Relaxed structures from a DFT study of an adlayer of C6H6 on Mo(111)

They can include metastable forms and reference structures, such as a clean host or a free molecule. Learned potentials proposed many of the starting structures, and made any amorphous part.

A slab (C24H24Mo108), relaxed in rev-vdW-DF2 with the first 54 atoms held:
156
Lattice="13.3588 0 0 -6.6794 11.5691 0 0 0 27.5" pbc="T T F"
Mo 0 2.571 6
Mo 4.453 2.571 6
Mo 8.906 2.571 6
Mo -2.226 6.427 6
Mo 2.227 6.427 6
Mo 6.679 6.427 6
Mo -4.453 10.284 6
Mo 0 10.284 6
Mo 4.453 10.284 6
Mo 2.227 1.286 6.909
Mo 6.679 1.286 6.909
Mo 11.132 1.286 6.909
Mo 0 5.142 6.909
Mo 4.453 5.142 6.909
Mo 8.906 5.142 6.909
Mo -2.226 8.998 6.909
Mo 2.226 8.998 6.909
Mo 6.679 8.998 6.909
Mo 0 0 7.818
Mo 4.453 0 7.818
Mo 8.906 0 7.818
Mo -2.227 3.856 7.818
Mo 2.226 3.856 7.818
Mo 6.679 3.856 7.818
Mo -4.453 7.713 7.818
Mo 0 7.713 7.818
Mo 4.453 7.713 7.818
Mo 0 2.571 8.727
Mo 4.453 2.571 8.727
Mo 8.906 2.571 8.727
Mo -2.226 6.427 8.727
Mo 2.227 6.427 8.727
Mo 6.679 6.427 8.727
Mo -4.453 10.284 8.727
Mo 0 10.284 8.727
Mo 4.453 10.284 8.727
Mo 2.227 1.286 9.636
Mo 6.679 1.286 9.636
Mo 11.132 1.286 9.636
Mo 0 5.142 9.636
Mo 4.453 5.142 9.636
Mo 8.906 5.142 9.636
Mo -2.226 8.998 9.636
Mo 2.226 8.998 9.636
Mo 6.679 8.998 9.636
Mo 0 0 10.545
Mo 4.453 0 10.545
Mo 8.906 0 10.545
Mo -2.227 3.856 10.545
Mo 2.226 3.856 10.545
Mo 6.679 3.856 10.545
Mo -4.453 7.713 10.545
Mo 0 7.713 10.545
Mo 4.453 7.713 10.545
Mo 4.453 2.575 11.448
Mo -0.011 2.576 11.473
Mo 8.914 2.569 11.477
Mo -2.228 6.425 11.478
Mo 2.23 6.429 11.468
Mo 6.677 6.422 11.466
Mo -4.455 10.283 11.464
Mo 0 10.288 11.472
Mo 4.452 10.283 11.475
Mo 2.23 9 12.348
Mo 2.216 1.289 12.386
Mo 6.686 1.283 12.388
Mo 11.134 1.279 12.398
Mo 4.458 5.146 12.386
Mo 8.919 5.139 12.391
Mo -0.009 5.152 12.392
Mo -2.228 8.985 12.381
Mo 6.676 8.987 12.355
Mo 4.446 0.005 13.259
Mo 2.222 3.864 13.261
Mo 6.691 3.851 13.262
Mo 11.127 3.859 13.336
Mo 0.026 7.733 13.278
Mo 4.46 7.705 13.325
Mo 8.879 7.72 13.275
Mo -6.667 11.563 13.308
Mo 2.211 11.555 13.316
Mo 4.446 2.572 14.135
Mo -0.026 2.604 14.204
Mo 8.934 2.567 14.223
Mo -2.235 6.437 14.232
Mo 2.227 6.438 14.169
Mo 6.693 6.413 14.158
Mo -4.428 10.267 14.164
Mo -0.025 10.268 14.174
Mo 4.451 10.257 14.199
Mo 11.141 1.255 15.048
Mo 0 5.182 15.03
Mo 8.911 5.15 15.043
Mo -2.242 8.994 15.024
Mo 2.236 1.304 15.098
Mo 6.655 1.287 15.091
Mo 4.467 5.134 15.121
Mo 2.28 8.96 15.11
Mo 6.68 9.011 15.098
Mo 4.44 0.029 15.748
Mo 6.674 3.834 15.734
Mo 2.23 3.866 15.729
Mo 0.026 0.045 15.759
Mo 2.165 11.521 15.81
Mo 4.534 7.643 15.893
Mo 8.874 7.667 15.872
Mo -0.07 7.759 15.859
Mo -2.203 3.823 16.037
C 7.09 9.713 17.25
C 2.591 8.375 17.281
C 3.694 1.347 17.537
C 5.139 1.336 17.545
C 2.971 2.623 17.523
C 5.886 2.598 17.535
C 3.708 3.879 17.506
C 5.177 3.864 17.506
C 5.899 8.885 17.499
C 2.417 9.829 17.459
H 6.922 10.768 17.641
C 1.473 7.52 17.711
H 3.558 7.997 17.708
C -4.973 9.166 17.695
C 1.127 10.38 17.708
H 3.308 10.408 17.75
H -0.04 2.447 17.814
C 7.371 6.936 17.846
C 6.02 7.491 17.768
H 5.022 9.437 17.846
C -0.002 9.484 17.841
H 11.125 1.266 17.926
C 11.152 2.358 17.907
H 8.99 2.587 17.908
C -0.959 3.03 17.891
C 9.949 3.103 17.942
C -0.905 4.447 17.911
H 0.058 4.962 17.94
H -2.092 6.277 17.913
H -4.167 9.856 17.941
C 9.995 4.519 17.968
H 9.074 5.091 18.023
C -2.115 5.189 17.951
H 1.697 6.49 17.991
H 3.199 0.542 18.099
H 5.612 0.524 18.113
H 2.049 2.626 18.12
H 6.813 2.584 18.125
H 3.263 4.7 18.088
H 5.64 4.684 18.069
C 8.456 7.817 18.105
C 0.246 8.106 18.089
H -0.973 9.89 18.129
H 7.448 5.901 18.176
H 1.044 11.38 18.159
H 5.27 7.001 18.408
H -3.984 7.444 18.572
H -0.521 7.497 18.576

A slab (C24H24Mo108), relaxed in rev-vdW-DF2 with the first 54 atoms held:
156
Lattice="13.3588 0 0 -6.6794 11.5691 0 0 0 27.5" pbc="T T F"
Mo 0 2.571 6
Mo 4.453 2.571 6
Mo 8.906 2.571 6
Mo -2.226 6.427 6
Mo 2.227 6.427 6
Mo 6.679 6.427 6
Mo -4.453 10.284 6
Mo 0 10.284 6
Mo 4.453 10.284 6
Mo 2.227 1.286 6.909
Mo 6.679 1.286 6.909
Mo 11.132 1.286 6.909
Mo 0 5.142 6.909
Mo 4.453 5.142 6.909
Mo 8.906 5.142 6.909
Mo -2.226 8.998 6.909
Mo 2.226 8.998 6.909
Mo 6.679 8.998 6.909
Mo 0 0 7.818
Mo 4.453 0 7.818
Mo 8.906 0 7.818
Mo -2.227 3.856 7.818
Mo 2.226 3.856 7.818
Mo 6.679 3.856 7.818
Mo -4.453 7.713 7.818
Mo 0 7.713 7.818
Mo 4.453 7.713 7.818
Mo 0 2.571 8.727
Mo 4.453 2.571 8.727
Mo 8.906 2.571 8.727
Mo -2.226 6.427 8.727
Mo 2.227 6.427 8.727
Mo 6.679 6.427 8.727
Mo -4.453 10.284 8.727
Mo 0 10.284 8.727
Mo 4.453 10.284 8.727
Mo 2.227 1.286 9.636
Mo 6.679 1.286 9.636
Mo 11.132 1.286 9.636
Mo 0 5.142 9.636
Mo 4.453 5.142 9.636
Mo 8.906 5.142 9.636
Mo -2.226 8.998 9.636
Mo 2.226 8.998 9.636
Mo 6.679 8.998 9.636
Mo 0 0 10.545
Mo 4.453 0 10.545
Mo 8.906 0 10.545
Mo -2.227 3.856 10.545
Mo 2.226 3.856 10.545
Mo 6.679 3.856 10.545
Mo -4.453 7.713 10.545
Mo 0 7.713 10.545
Mo 4.453 7.713 10.545
Mo 4.454 10.28 11.448
Mo -0.001 2.587 11.469
Mo 4.449 2.556 11.479
Mo 8.899 2.586 11.472
Mo -2.226 6.424 11.475
Mo 2.237 6.425 11.473
Mo 6.676 6.419 11.474
Mo -4.455 10.284 11.45
Mo -0.003 10.286 11.463
Mo 2.229 1.285 12.39
Mo 6.679 1.294 12.394
Mo 11.122 1.31 12.368
Mo 0.015 5.147 12.398
Mo 4.46 5.119 12.365
Mo 8.902 5.134 12.397
Mo -2.23 8.992 12.384
Mo 2.244 8.995 12.372
Mo 6.675 8.986 12.371
Mo 8.904 0.015 13.238
Mo 13.347 0.016 13.236
Mo 2.257 3.85 13.31
Mo 6.645 3.831 13.304
Mo -2.229 3.878 13.327
Mo 0.01 7.713 13.287
Mo 4.465 7.716 13.334
Mo 8.902 7.711 13.263
Mo -2.226 11.558 13.297
Mo -4.481 10.272 14.136
Mo 0.02 10.297 14.138
Mo 4.469 10.3 14.132
Mo 4.471 2.495 14.213
Mo -0.011 2.61 14.198
Mo 8.876 2.601 14.214
Mo -2.218 6.398 14.205
Mo 2.242 6.438 14.205
Mo 6.692 6.404 14.175
Mo 11.096 1.31 14.991
Mo 0.045 5.144 15.048
Mo 8.873 5.148 15.049
Mo 2.215 1.258 15.082
Mo 4.471 5.175 15.107
Mo -2.223 8.989 15.07
Mo 2.265 9.041 15.106
Mo 6.694 9.023 15.147
Mo 6.682 1.171 15.179
Mo 13.303 0.061 15.705
Mo 9.037 0.006 15.794
Mo 2.3 3.823 15.805
Mo -4.437 7.735 15.757
Mo 0.036 7.816 15.761
Mo 4.486 7.767 15.8
Mo -2.318 11.443 15.846
Mo 6.624 3.766 15.888
Mo -2.206 3.904 16.027
C 4.713 5.846 17.268
C -0.396 11.088 17.259
C 1.078 9.014 17.409
C -0.241 9.607 17.38
C 3.578 4.92 17.485
C 7.781 8.913 17.466
C 2.267 9.9 17.482
C 7.096 10.216 17.461
C 7.466 0.334 17.583
C -4.122 8.899 17.639
C -4.04 11.409 17.637
C -5.5 11.46 17.562
C 6.041 5.349 17.682
H 2.613 5.384 17.744
H 4.482 6.868 17.706
C -3.387 10.155 17.722
C 3.805 3.555 17.771
H -2.309 6.462 17.794
H 9.111 2.576 17.944
H 0.082 2.844 17.857
C 5.162 3.063 17.877
C -0.894 3.328 17.907
C 9.925 4.597 17.918
C -0.98 4.745 17.862
H -0.067 5.348 17.867
C -2.249 5.376 17.874
H 6.82 6.081 17.892
H 3.18 9.442 17.881
C 2.038 11.273 17.904
H -1.258 11.468 17.853
H 7.286 1.312 18.036
H 11.352 1.455 18.01
C 11.286 2.544 17.962
C 10.017 3.18 17.957
H 8.95 5.088 17.958
H 1.178 8.087 18.006
H 7.233 8.129 18.003
H -0.987 9.114 18.013
H 6.118 10.218 17.961
H 3.124 0.689 18.137
C 6.203 4.016 18.102
H 0.716 0.681 18.172
H 5.306 2.041 18.224
H 2.996 2.946 18.198
H -3.729 8.103 18.292
H -2.481 10.112 18.326
H 9.446 0.22 18.536
H 7.136 3.708 18.589

A slab (C30H30Mo108), relaxed in rev-vdW-DF2 with the first 54 atoms held:
168
Lattice="13.3588 0 0 -6.6794 11.5691 0 0 0 27.5" pbc="T T F"
Mo 0 2.571 6
Mo 4.453 2.571 6
Mo 8.906 2.571 6
Mo -2.226 6.427 6
Mo 2.227 6.427 6
Mo 6.679 6.427 6
Mo -4.453 10.284 6
Mo 0 10.284 6
Mo 4.453 10.284 6
Mo 2.227 1.286 6.909
Mo 6.679 1.286 6.909
Mo 11.132 1.286 6.909
Mo 0 5.142 6.909
Mo 4.453 5.142 6.909
Mo 8.906 5.142 6.909
Mo -2.226 8.998 6.909
Mo 2.226 8.998 6.909
Mo 6.679 8.998 6.909
Mo 0 0 7.818
Mo 4.453 0 7.818
Mo 8.906 0 7.818
Mo -2.227 3.856 7.818
Mo 2.226 3.856 7.818
Mo 6.679 3.856 7.818
Mo -4.453 7.713 7.818
Mo 0 7.713 7.818
Mo 4.453 7.713 7.818
Mo 0 2.571 8.727
Mo 4.453 2.571 8.727
Mo 8.906 2.571 8.727
Mo -2.226 6.427 8.727
Mo 2.227 6.427 8.727
Mo 6.679 6.427 8.727
Mo -4.453 10.284 8.727
Mo 0 10.284 8.727
Mo 4.453 10.284 8.727
Mo 2.227 1.286 9.636
Mo 6.679 1.286 9.636
Mo 11.132 1.286 9.636
Mo 0 5.142 9.636
Mo 4.453 5.142 9.636
Mo 8.906 5.142 9.636
Mo -2.226 8.998 9.636
Mo 2.226 8.998 9.636
Mo 6.679 8.998 9.636
Mo 0 0 10.545
Mo 4.453 0 10.545
Mo 8.906 0 10.545
Mo -2.227 3.856 10.545
Mo 2.226 3.856 10.545
Mo 6.679 3.856 10.545
Mo -4.453 7.713 10.545
Mo 0 7.713 10.545
Mo 4.453 7.713 10.545
Mo -0.002 2.587 11.47
Mo 4.449 2.58 11.455
Mo 8.913 2.567 11.466
Mo -2.231 6.429 11.479
Mo 2.22 6.438 11.48
Mo 6.675 6.427 11.487
Mo -4.448 10.272 11.453
Mo 0.005 10.277 11.475
Mo 4.453 10.275 11.466
Mo 2.229 1.288 12.345
Mo 6.691 1.286 12.36
Mo 11.132 1.279 12.355
Mo 8.911 5.134 12.39
Mo -0.012 5.155 12.376
Mo 4.447 5.157 12.367
Mo -2.209 8.977 12.39
Mo 2.232 9 12.365
Mo 6.683 8.992 12.369
Mo -0.003 0.013 13.247
Mo -2.213 11.562 13.248
Mo 6.677 3.845 13.255
Mo 2.217 3.891 13.296
Mo 11.12 3.864 13.303
Mo -0.006 7.731 13.348
Mo 4.439 7.732 13.31
Mo 8.912 7.697 13.282
Mo 2.243 11.539 13.294
Mo 4.453 2.585 14.149
Mo -4.411 10.288 14.119
Mo 0.004 2.574 14.186
Mo 8.927 2.563 14.19
Mo -2.257 6.435 14.232
Mo 6.67 6.377 14.239
Mo 2.232 6.471 14.227
Mo -0.002 10.291 14.17
Mo 4.475 10.32 14.195
Mo 2.244 1.285 14.995
Mo 6.676 1.284 15.027
Mo 6.696 9.061 15.016
Mo 11.189 1.306 15.081
Mo 8.856 5.122 15.143
Mo -0.036 5.174 15.089
Mo 4.464 5.168 15.086
Mo 2.186 9.017 15.171
Mo -2.23 9.053 15.181
Mo 2.266 3.809 15.717
Mo 4.397 0.083 15.812
Mo 8.926 0.115 15.838
Mo 4.492 7.817 15.826
Mo 8.829 7.786 15.788
Mo -6.488 11.488 15.813
Mo 6.631 3.621 15.92
Mo 11.091 3.863 15.873
Mo -0.058 7.675 15.96
C 5.834 6.12 16.834
C 7.371 6.081 16.83
H -0.469 4.813 17.025
H 11.171 1.049 17.062
C 1.55 8.932 17.288
C 11.523 2.117 17.354
C 5.168 4.923 17.383
C 7.974 4.878 17.429
C -0.044 5.818 17.436
H 7.743 7.018 17.351
H 5.523 7.08 17.394
H 0.299 1.641 17.517
H -2.053 6.675 17.526
C 2.975 8.528 17.457
C -3.628 8.994 17.498
C -2.516 9.985 17.511
H 9.47 2.758 17.65
H 9.054 4.943 17.622
H 4.086 5.013 17.575
C -4.998 9.443 17.631
C 1.231 10.321 17.587
H 0.18 10.61 17.603
H 3.077 7.452 17.71
C -5.327 10.868 17.687
C 2.467 0.229 17.807
H 0.833 8.211 17.761
H -1.585 9.615 17.949
C -2.866 11.348 17.897
C -0.538 2.174 17.981
C 10.501 2.935 17.968
H 1.849 4.846 17.965
C -1.047 6.739 17.952
C 5.835 3.862 18.072
C 7.246 3.861 18.124
H -3.405 8.075 18.065
C 3.874 9.432 18.142
C 2.198 11.213 18.103
H 2.262 1.231 18.192
H 7.69 8.81 18.219
C 1.115 5.613 18.267
H 4.551 0.409 18.411
C 3.527 10.746 18.387
H -6.175 11.095 18.359
H 8.544 0.606 18.51
H 4.835 9.055 18.505
H 5.244 3.09 18.566
H 7.779 3.097 18.69
H 4.226 11.413 18.896
C -0.301 2.91 19.121
C 10.77 3.681 19.145
C -0.847 7.37 19.208
C 1.309 6.291 19.447
H 0.701 2.919 19.557
H 9.963 4.259 19.604
H -1.641 8.006 19.611
C -1.335 3.669 19.726
C 0.316 7.188 19.932
H 2.215 6.116 20.032
H -1.134 4.248 20.627
H 0.464 7.7 20.884

A slab (C30H30Mo108), relaxed in rev-vdW-DF2 with the first 54 atoms held:
168
Lattice="13.3588 0 0 -6.6794 11.5691 0 0 0 27.5" pbc="T T F"
Mo 0 2.571 6
Mo 4.453 2.571 6
Mo 8.906 2.571 6
Mo -2.226 6.427 6
Mo 2.227 6.427 6
Mo 6.679 6.427 6
Mo -4.453 10.284 6
Mo 0 10.284 6
Mo 4.453 10.284 6
Mo 2.227 1.286 6.909
Mo 6.679 1.286 6.909
Mo 11.132 1.286 6.909
Mo 0 5.142 6.909
Mo 4.453 5.142 6.909
Mo 8.906 5.142 6.909
Mo -2.226 8.998 6.909
Mo 2.226 8.998 6.909
Mo 6.679 8.998 6.909
Mo 0 0 7.818
Mo 4.453 0 7.818
Mo 8.906 0 7.818
Mo -2.227 3.856 7.818
Mo 2.226 3.856 7.818
Mo 6.679 3.856 7.818
Mo -4.453 7.713 7.818
Mo 0 7.713 7.818
Mo 4.453 7.713 7.818
Mo 0 2.571 8.727
Mo 4.453 2.571 8.727
Mo 8.906 2.571 8.727
Mo -2.226 6.427 8.727
Mo 2.227 6.427 8.727
Mo 6.679 6.427 8.727
Mo -4.453 10.284 8.727
Mo 0 10.284 8.727
Mo 4.453 10.284 8.727
Mo 2.227 1.286 9.636
Mo 6.679 1.286 9.636
Mo 11.132 1.286 9.636
Mo 0 5.142 9.636
Mo 4.453 5.142 9.636
Mo 8.906 5.142 9.636
Mo -2.226 8.998 9.636
Mo 2.226 8.998 9.636
Mo 6.679 8.998 9.636
Mo 0 0 10.545
Mo 4.453 0 10.545
Mo 8.906 0 10.545
Mo -2.227 3.856 10.545
Mo 2.226 3.856 10.545
Mo 6.679 3.856 10.545
Mo -4.453 7.713 10.545
Mo 0 7.713 10.545
Mo 4.453 7.713 10.545
Mo -0.005 2.576 11.465
Mo 4.454 2.577 11.452
Mo 8.912 2.576 11.463
Mo -2.238 6.428 11.476
Mo 2.229 6.44 11.464
Mo 6.68 6.427 11.496
Mo -4.459 10.279 11.464
Mo -0.001 10.281 11.458
Mo 4.463 10.276 11.47
Mo 11.133 1.278 12.338
Mo 0.001 5.157 12.333
Mo 2.227 8.996 12.343
Mo 2.23 1.289 12.36
Mo 6.688 1.286 12.355
Mo 8.906 5.127 12.395
Mo 4.451 5.154 12.371
Mo -2.216 8.985 12.373
Mo 6.685 8.989 12.4
Mo -2.223 11.567 13.24
Mo -0.006 0.023 13.292
Mo 6.674 3.839 13.256
Mo -2.224 3.866 13.291
Mo 2.229 3.884 13.257
Mo -4.448 7.707 13.296
Mo -0.018 7.735 13.292
Mo 4.461 7.717 13.306
Mo 2.24 11.553 13.257
Mo 0.007 2.576 14.145
Mo -4.42 10.278 14.147
Mo -0.012 10.274 14.142
Mo 8.933 2.536 14.184
Mo 4.43 2.602 14.162
Mo -2.248 6.45 14.18
Mo 2.249 6.453 14.192
Mo 4.466 10.301 14.201
Mo 6.664 6.384 14.269
Mo 2.224 1.336 15.034
Mo 6.701 1.264 15.011
Mo 0.035 5.183 15.036
Mo 11.114 1.29 15.07
Mo 4.431 5.137 15.107
Mo 8.913 5.088 15.124
Mo 2.226 9.02 15.071
Mo 6.702 9.072 15.089
Mo -2.227 9.038 15.183
Mo 4.441 0.079 15.746
Mo 8.847 7.744 15.826
Mo -6.479 11.54 15.849
Mo 6.657 3.616 15.896
Mo -2.203 3.866 15.854
Mo 2.174 3.925 15.877
Mo -0.03 7.66 15.943
Mo 4.521 7.838 15.904
Mo 2.131 11.466 15.879
C 7.408 6.045 16.772
C 5.878 6.099 16.781
H 10.439 1.022 16.863
C 0.262 4.395 17.218
C -0.58 5.611 17.247
C 11.229 1.844 17.279
H -0.289 3.449 17.3
H -1.683 5.441 17.324
H 7.753 6.996 17.292
H 5.632 7.082 17.326
C 2.769 8.461 17.343
C 1.743 9.537 17.275
C 5.196 4.925 17.352
C 8.003 4.861 17.417
H 2.356 7.454 17.448
H 0.69 9.202 17.449
H 4.113 5.022 17.539
C -3.371 8.901 17.481
C -2.48 10.083 17.504
H 9.51 3.097 17.552
H 9.07 4.96 17.653
C -4.812 9.078 17.654
C -5.407 10.43 17.665
C -4.521 11.554 17.736
H 12.605 0.233 17.771
C -3.093 11.381 17.758
C 10.525 2.927 17.919
C 12.301 1.26 18.029
C 5.856 3.861 18.049
C 1.547 4.388 17.964
C -0.158 6.769 18.031
H -2.955 8.025 18.001
H -1.502 9.926 17.974
C 2.025 10.8 17.995
H 1.782 0.931 18.134
C 7.263 3.857 18.12
C 4.01 8.671 18.063
H 4.176 0.573 18.288
H 1.854 3.394 18.348
H 7.072 10.482 18.317
H -0.961 7.419 18.417
H 8.106 8.438 18.433
H 1.161 11.363 18.374
H 5.256 3.098 18.546
H 4.383 7.808 18.634
H 7.791 3.098 18.698
C 4.225 9.937 18.707
C 3.264 10.918 18.71
C 1.798 5.497 18.848
C 0.997 6.61 18.885
C -0.628 1.791 19.233
C 10.956 3.437 19.164
H 10.098 0.247 19.312
H 5.111 10.06 19.336
H 10.386 4.239 19.642
H 2.631 5.42 19.553
H 1.22 7.407 19.599
H 0.184 1.308 19.783
C -1.282 2.914 19.794
H -0.941 3.325 20.744

A slab (C30H30Mo108), relaxed in rev-vdW-DF2 with the first 54 atoms held:
168
Lattice="13.3588 0 0 -6.6794 11.5691 0 0 0 27.5" pbc="T T F"
Mo 0 2.571 6
Mo 4.453 2.571 6
Mo 8.906 2.571 6
Mo -2.226 6.427 6
Mo 2.227 6.427 6
Mo 6.679 6.427 6
Mo -4.453 10.284 6
Mo 0 10.284 6
Mo 4.453 10.284 6
Mo 2.227 1.286 6.909
Mo 6.679 1.286 6.909
Mo 11.132 1.286 6.909
Mo 0 5.142 6.909
Mo 4.453 5.142 6.909
Mo 8.906 5.142 6.909
Mo -2.226 8.998 6.909
Mo 2.226 8.998 6.909
Mo 6.679 8.998 6.909
Mo 0 0 7.818
Mo 4.453 0 7.818
Mo 8.906 0 7.818
Mo -2.227 3.856 7.818
Mo 2.226 3.856 7.818
Mo 6.679 3.856 7.818
Mo -4.453 7.713 7.818
Mo 0 7.713 7.818
Mo 4.453 7.713 7.818
Mo 0 2.571 8.727
Mo 4.453 2.571 8.727
Mo 8.906 2.571 8.727
Mo -2.226 6.427 8.727
Mo 2.227 6.427 8.727
Mo 6.679 6.427 8.727
Mo -4.453 10.284 8.727
Mo 0 10.284 8.727
Mo 4.453 10.284 8.727
Mo 2.227 1.286 9.636
Mo 6.679 1.286 9.636
Mo 11.132 1.286 9.636
Mo 0 5.142 9.636
Mo 4.453 5.142 9.636
Mo 8.906 5.142 9.636
Mo -2.226 8.998 9.636
Mo 2.226 8.998 9.636
Mo 6.679 8.998 9.636
Mo 0 0 10.545
Mo 4.453 0 10.545
Mo 8.906 0 10.545
Mo -2.227 3.856 10.545
Mo 2.226 3.856 10.545
Mo 6.679 3.856 10.545
Mo -4.453 7.713 10.545
Mo 0 7.713 10.545
Mo 4.453 7.713 10.545
Mo 4.449 2.579 11.444
Mo -0.008 2.585 11.473
Mo 8.917 2.573 11.459
Mo -2.23 6.425 11.482
Mo 2.224 6.443 11.477
Mo 6.676 6.431 11.491
Mo -4.453 10.277 11.458
Mo 0.001 10.27 11.464
Mo 4.462 10.279 11.468
Mo 6.695 1.285 12.338
Mo 11.133 1.286 12.348
Mo 2.228 1.293 12.363
Mo 8.91 5.133 12.393
Mo 0.002 5.162 12.385
Mo 4.443 5.156 12.354
Mo -2.216 8.975 12.392
Mo 2.235 8.997 12.355
Mo 6.69 8.996 12.393
Mo 6.671 3.849 13.244
Mo -2.217 11.564 13.232
Mo 0.001 0.025 13.277
Mo -2.227 3.873 13.324
Mo 2.21 3.893 13.284
Mo -4.446 7.701 13.3
Mo -0.015 7.706 13.337
Mo 4.449 7.738 13.317
Mo 2.244 11.532 13.274
Mo 4.449 2.588 14.123
Mo -4.415 10.284 14.139
Mo -0.003 10.286 14.144
Mo 8.905 2.547 14.168
Mo 0.016 2.59 14.175
Mo -2.258 6.421 14.237
Mo 2.246 6.446 14.213
Mo 6.674 6.395 14.247
Mo 4.467 10.316 14.19
Mo 2.245 1.302 15.045
Mo 6.711 1.287 14.986
Mo 11.15 1.321 15.073
Mo 8.861 5.083 15.137
Mo 4.465 5.171 15.061
Mo 2.172 9.019 15.12
Mo 6.706 9.075 15.069
Mo -0.035 5.115 15.191
Mo -2.239 9.04 15.176
Mo 4.473 0.094 15.714
Mo 8.891 0.061 15.842
Mo 2.363 3.844 15.838
Mo 8.835 7.745 15.825
Mo 4.478 7.851 15.835
Mo -6.537 11.533 15.801
Mo 6.596 3.615 15.902
Mo 11.056 3.834 15.917
Mo -0.042 7.624 15.882
C 7.329 6.077 16.787
C 5.803 6.161 16.807
H 10.591 0.897 16.891
H 0.296 2.692 17.205
C 1.46 8.924 17.216
C 0.553 3.738 17.347
C -0.547 4.68 17.275
H 7.712 7.004 17.308
C 11.11 1.868 17.378
H 9.18 2.839 17.398
C 7.901 4.87 17.409
C 5.093 4.995 17.355
H 5.526 7.136 17.368
C 2.849 8.435 17.425
C -3.493 9.003 17.487
C -2.69 10.239 17.495
C 1.194 10.314 17.546
H 0.157 10.648 17.528
C 1.852 0.033 17.615
H 8.976 4.928 17.622
H 4.029 5.142 17.588
H 2.892 7.34 17.598
C -4.94 9.095 17.643
C -5.616 10.401 17.63
C -3.375 11.516 17.616
C -0.229 6.09 17.652
H 0.675 8.239 17.655
H -1.498 4.321 17.753
C 10.147 2.809 17.906
H -1.149 6.661 17.905
H 12.775 0.621 18.022
C 5.733 3.911 18.037
C 1.776 4.044 18.029
H -3.024 8.167 18.029
H -1.735 10.161 18.03
H 1.45 0.923 18.109
C 7.139 3.887 18.119
H 3.828 0.742 18.168
C 3.742 9.245 18.228
H 6.818 10.415 18.224
C 2.178 11.122 18.157
C 12.135 1.463 18.299
H 2.379 3.192 18.386
H 8.001 8.431 18.413
H 5.122 3.157 18.533
C 3.435 10.551 18.539
H 8.565 0.525 18.57
C 0.839 6.212 18.65
H 4.645 8.791 18.65
H 7.639 3.12 18.708
C 1.817 5.274 18.794
H 4.121 11.148 19.139
C 10.304 3.353 19.207
H 0.855 7.094 19.297
C -1.069 2.022 19.547
H 2.608 5.414 19.535
H 9.553 4.046 19.593
C 11.381 3.006 20.006
H -0.256 1.685 20.195
H -1.859 3.445 20.997
